Relaxed structures from a DFT study of S at the asymmetric 52.2° grain boundary (3 -4 0)/(2 -11 10) (Σ75) in fcc Ir

They can include metastable forms and reference structures, such as a clean host or a free molecule. Learned potentials proposed many of the starting structures, and made any amorphous part.

The guest in the perfect crystal (Ir143S), relaxed in r2SCAN:
144
Lattice="14.1274 0 0 0.2616 14.1249 0 6.5404 -7.186 10.255" pbc="T T T"
Ir 9.144 12.648 0.142
Ir 11.761 13.384 0.063
Ir 6.551 11.918 0.21
Ir 1.286 10.454 0.34
Ir 3.924 11.181 0.289
S 0.419 0.159 0.425
Ir 12.815 9.704 0.423
Ir 10.202 8.971 0.499
Ir 4.969 7.497 0.64
Ir 7.585 8.231 0.564
Ir 2.354 6.765 0.709
Ir 13.864 6.023 0.781
Ir 8.628 4.555 0.921
Ir 11.249 5.285 0.855
Ir 6.017 3.817 0.995
Ir 14.906 2.366 1.139
Ir 3.413 3.091 1.072
Ir 12.25 1.618 1.203
Ir 9.678 0.867 1.279
Ir 4.461 -0.609 1.429
Ir 7.06 0.133 1.353
Ir 2.101 12.761 1.496
Ir 10.984 11.308 1.636
Ir 13.57 12.01 1.567
Ir 8.369 10.569 1.71
Ir 3.138 9.105 1.847
Ir 5.754 9.837 1.778
Ir 14.649 8.365 1.92
Ir 12.031 7.624 1.993
Ir 6.802 6.157 2.148
Ir 9.418 6.892 2.063
Ir 4.185 5.42 2.206
Ir 13.087 3.947 2.35
Ir 1.576 4.704 2.29
Ir 10.457 3.22 2.426
Ir 7.845 2.471 2.491
Ir 5.233 1.737 2.563
Ir 14.11 0.261 2.727
Ir 2.634 1.007 2.654
Ir 8.896 -1.21 2.848
Ir 11.508 -0.476 2.75
Ir 6.279 -1.947 2.918
Ir 3.937 11.431 3.006
Ir 12.816 9.956 3.143
Ir 15.438 10.706 3.059
Ir 10.198 9.228 3.206
Ir 4.97 7.76 3.345
Ir 7.586 8.497 3.271
Ir 2.357 7.029 3.42
Ir 13.865 6.287 3.49
Ir 8.642 4.804 3.624
Ir 11.25 5.551 3.562
Ir 6.018 4.076 3.702
Ir 3.401 3.34 3.776
Ir 12.298 1.863 3.918
Ir 14.914 2.616 3.86
Ir 9.679 1.127 3.986
Ir 4.447 -0.344 4.132
Ir 7.066 0.393 4.058
Ir 15.963 -1.084 4.213
Ir 10.726 -2.553 4.342
Ir 13.342 -1.813 4.276
Ir 8.371 10.837 4.409
Ir 5.757 10.095 4.49
Ir 14.651 8.626 4.629
Ir 3.135 9.356 4.552
Ir 12.037 7.897 4.696
Ir 6.801 6.414 4.829
Ir 9.415 7.153 4.772
Ir 4.187 5.682 4.915
Ir 15.698 4.945 4.988
Ir 10.466 3.467 5.125
Ir 13.078 4.209 5.056
Ir 7.848 2.734 5.199
Ir 16.741 1.261 5.342
Ir 5.232 1.997 5.267
Ir 14.125 0.53 5.435
Ir 11.511 -0.21 5.479
Ir 6.277 -1.686 5.622
Ir 8.893 -0.957 5.561
Ir 3.663 -2.419 5.696
Ir 12.556 -3.892 5.841
Ir 15.18 -3.163 5.774
Ir 10.202 9.493 5.913
Ir 7.582 8.76 5.977
Ir 16.48 7.283 6.125
Ir 4.968 8.023 6.057
Ir 13.864 6.548 6.197
Ir 8.629 5.075 6.334
Ir 11.248 5.814 6.266
Ir 6.018 4.338 6.409
Ir 17.529 3.604 6.482
Ir 12.288 2.134 6.629
Ir 14.913 2.865 6.553
Ir 9.679 1.389 6.688
Ir 4.451 -0.073 6.843
Ir 7.065 0.652 6.762
Ir 15.958 -0.818 6.907
Ir 13.339 -1.554 6.976
Ir 8.115 -3.015 7.114
Ir 10.729 -2.291 7.051
Ir 5.491 -3.766 7.191
Ir 16.996 -4.495 7.255
Ir 14.647 8.888 7.336
Ir 12.03 8.149 7.405
Ir 6.793 6.675 7.536
Ir 9.394 7.408 7.477
Ir 18.33 5.949 7.637
Ir 15.698 5.205 7.694
Ir 10.474 3.722 7.826
Ir 13.081 4.472 7.761
Ir 7.846 2.994 7.901
Ir 16.74 1.52 8.049
Ir 5.227 2.248 7.969
Ir 14.126 0.784 8.123
Ir 11.511 0.05 8.191
Ir 6.278 -1.426 8.331
Ir 8.893 -0.686 8.262
Ir 17.789 -2.164 8.402
Ir 12.556 -3.631 8.544
Ir 15.17 -2.895 8.474
Ir 7.313 -5.087 8.643
Ir 9.944 -4.373 8.62
Ir 18.825 -5.845 8.751
Ir 16.484 7.545 8.827
Ir 13.864 6.81 8.898
Ir 8.635 5.306 9.003
Ir 11.248 6.075 8.974
Ir 20.134 4.593 9.104
Ir 17.528 3.862 9.186
Ir 12.294 2.39 9.332
Ir 14.91 3.124 9.257
Ir 9.679 1.655 9.398
Ir 18.571 0.176 9.545
Ir 7.062 0.916 9.47
Ir 15.959 -0.559 9.613
Ir 13.342 -1.293 9.688
Ir 8.109 -2.764 9.834
Ir 10.724 -2.027 9.755
Ir 19.614 -3.522 9.888
Ir 14.394 -4.975 10.04
Ir 16.997 -4.24 9.965
Ir 11.793 -5.705 10.111
Ir 9.174 -6.444 10.167
